Relaxed structures from a DFT study of CH4 adsorbed on bare α-MoO3(010)

They can include metastable forms and reference structures, such as a clean host or a free molecule. Learned potentials proposed many of the starting structures, and made any amorphous part.

A slab (CH4Mo18O54), relaxed in r2SCAN+rVV10 with the first 27 atoms held:
77
Lattice="11.0355 0 0 0 11.7096 0 0 0 23" pbc="T T F"
O 2.753 3.767 5
O 6.432 3.767 5
O 10.111 3.767 5
O 2.753 7.671 5
O 6.432 7.671 5
O 10.111 7.671 5
O 2.753 11.574 5
O 6.432 11.574 5
O 10.111 11.574 5
Mo 2.754 3.602 6.657
Mo 6.432 3.602 6.657
Mo 10.111 3.602 6.657
Mo 2.754 7.505 6.657
Mo 6.432 7.505 6.657
Mo 10.111 7.505 6.657
Mo 2.754 11.409 6.657
Mo 6.432 11.409 6.657
Mo 10.111 11.409 6.657
O 2.754 1.868 6.876
O 6.432 1.868 6.876
O 10.111 1.868 6.876
O 2.754 5.771 6.876
O 6.432 5.771 6.876
O 10.111 5.771 6.876
O 2.754 9.674 6.876
O 6.432 9.674 6.876
O 10.111 9.674 6.876
O 0.914 3.9 7.192
O 4.593 3.901 7.191
O 8.272 3.9 7.193
O 0.916 7.804 7.197
O 4.592 7.805 7.197
O 8.271 7.803 7.191
O 0.916 11.704 7.196
O 4.592 11.704 7.195
O 8.272 11.706 7.192
O 2.753 3.896 9.027
O 6.434 3.896 9.028
O 10.11 3.896 9.028
O 2.754 7.802 9.041
O 6.433 7.801 9.023
O 10.109 7.801 9.023
O 6.433 11.703 9.025
O 10.11 11.703 9.025
O 2.754 11.702 9.052
O 0.915 2.028 9.329
O 4.593 2.029 9.323
O 8.272 2.026 9.342
O 0.914 5.926 9.333
O 4.594 5.926 9.331
O 8.272 5.93 9.341
O 8.271 9.833 9.339
O 0.914 9.832 9.37
O 4.594 9.833 9.377
Mo 0.911 0.295 9.571
Mo 4.598 0.297 9.572
Mo 8.272 0.291 9.564
Mo 0.914 4.193 9.562
Mo 4.593 4.192 9.561
Mo 8.272 4.195 9.565
Mo 0.911 8.093 9.569
Mo 4.596 8.093 9.57
Mo 8.271 8.098 9.562
O 8.271 0.126 11.222
O 0.878 0.158 11.231
O 4.631 0.17 11.231
O 0.915 4.031 11.22
O 4.592 4.03 11.219
O 8.272 4.032 11.223
O 0.887 7.903 11.223
O 4.621 7.895 11.224
O 8.271 7.935 11.22
H 2.754 9.946 11.996
C 2.885 9.893 13.076
H 3.947 9.873 13.307
H 2.409 8.99 13.45
H 2.426 10.769 13.528

A slab (CH4Mo18O54), relaxed in r2SCAN+rVV10 with the first 27 atoms held:
77
Lattice="11.0355 0 0 0 11.7096 0 0 0 23" pbc="T T F"
O 2.753 3.767 5
O 6.432 3.767 5
O 10.111 3.767 5
O 2.753 7.671 5
O 6.432 7.671 5
O 10.111 7.671 5
O 2.753 11.574 5
O 6.432 11.574 5
O 10.111 11.574 5
Mo 2.754 3.602 6.657
Mo 6.432 3.602 6.657
Mo 10.111 3.602 6.657
Mo 2.754 7.505 6.657
Mo 6.432 7.505 6.657
Mo 10.111 7.505 6.657
Mo 2.754 11.409 6.657
Mo 6.432 11.409 6.657
Mo 10.111 11.409 6.657
O 2.754 1.868 6.876
O 6.432 1.868 6.876
O 10.111 1.868 6.876
O 2.754 5.771 6.876
O 6.432 5.771 6.876
O 10.111 5.771 6.876
O 2.754 9.674 6.876
O 6.432 9.674 6.876
O 10.111 9.674 6.876
O 0.914 3.901 7.195
O 4.593 3.9 7.192
O 8.272 3.901 7.196
O 0.914 7.801 7.196
O 4.593 7.803 7.193
O 8.272 7.8 7.194
O 0.915 11.707 7.193
O 4.593 11.707 7.193
O 8.271 11.707 7.192
O 2.755 3.897 9.026
O 6.432 3.897 9.027
O 10.111 3.897 9.038
O 2.754 7.8 9.029
O 6.432 7.8 9.028
O 10.11 7.798 9.043
O 2.755 11.702 9.03
O 6.431 11.702 9.029
O 10.111 11.702 9.027
O 0.915 2.023 9.336
O 4.593 2.026 9.342
O 8.271 2.023 9.335
O 4.593 5.929 9.341
O 0.914 9.833 9.335
O 4.593 9.832 9.343
O 8.272 9.834 9.327
O 0.914 5.928 9.361
O 8.272 5.929 9.37
Mo 0.915 0.289 9.564
Mo 4.593 0.291 9.566
Mo 8.271 0.289 9.562
Mo 0.917 4.191 9.569
Mo 4.594 4.194 9.565
Mo 8.27 4.19 9.571
Mo 0.916 8.099 9.57
Mo 4.593 8.097 9.566
Mo 8.269 8.101 9.57
O 0.913 0.127 11.222
O 4.594 0.128 11.224
O 8.273 0.125 11.22
O 0.935 4.01 11.225
O 4.594 4.032 11.223
O 8.254 4.002 11.226
O 4.593 7.933 11.223
O 0.932 7.952 11.229
O 8.249 7.964 11.23
H 10.134 6.095 12.197
C 9.975 5.888 13.254
H 10.253 4.858 13.466
H 8.925 6.043 13.493
H 10.59 6.566 13.841

A slab (CH4Mo18O54), relaxed in r2SCAN+rVV10 with the first 27 atoms held:
77
Lattice="11.0355 0 0 0 11.7096 0 0 0 23" pbc="T T F"
O 2.753 3.767 5
O 6.432 3.767 5
O 10.111 3.767 5
O 2.753 7.671 5
O 6.432 7.671 5
O 10.111 7.671 5
O 2.753 11.574 5
O 6.432 11.574 5
O 10.111 11.574 5
Mo 2.754 3.602 6.657
Mo 6.432 3.602 6.657
Mo 10.111 3.602 6.657
Mo 2.754 7.505 6.657
Mo 6.432 7.505 6.657
Mo 10.111 7.505 6.657
Mo 2.754 11.409 6.657
Mo 6.432 11.409 6.657
Mo 10.111 11.409 6.657
O 2.754 1.868 6.876
O 6.432 1.868 6.876
O 10.111 1.868 6.876
O 2.754 5.771 6.876
O 6.432 5.771 6.876
O 10.111 5.771 6.876
O 2.754 9.674 6.876
O 6.432 9.674 6.876
O 10.111 9.674 6.876
O 0.915 3.9 7.191
O 4.594 3.901 7.197
O 8.27 3.901 7.197
O 0.915 7.803 7.192
O 4.594 7.8 7.196
O 8.27 7.799 7.195
O 0.915 11.707 7.193
O 4.593 11.707 7.192
O 8.272 11.707 7.191
O 2.752 3.898 9.023
O 6.432 3.899 9.041
O 10.112 3.898 9.022
O 2.753 7.8 9.026
O 10.112 7.8 9.025
O 2.753 11.703 9.029
O 6.432 11.703 9.026
O 10.112 11.703 9.028
O 6.433 7.798 9.051
O 0.915 2.027 9.341
O 4.592 2.024 9.333
O 8.272 2.023 9.331
O 0.914 5.93 9.34
O 0.915 9.832 9.342
O 4.593 9.834 9.33
O 8.271 9.836 9.323
O 4.593 5.929 9.369
O 8.272 5.93 9.376
Mo 0.915 0.292 9.565
Mo 4.593 0.29 9.562
Mo 8.272 0.289 9.561
Mo 0.914 4.195 9.563
Mo 4.59 4.19 9.569
Mo 8.275 4.19 9.57
Mo 0.915 8.098 9.564
Mo 4.59 8.102 9.571
Mo 8.276 8.104 9.57
O 0.915 0.129 11.223
O 4.595 0.129 11.221
O 8.27 0.128 11.219
O 0.913 4.032 11.221
O 4.564 4 11.223
O 8.301 3.993 11.223
O 0.914 7.933 11.222
O 4.56 7.964 11.23
O 8.308 7.975 11.23
H 6.433 6.043 11.991
C 6.566 5.952 13.068
H 7.626 6.01 13.302
H 6.167 4.997 13.399
H 6.035 6.766 13.556
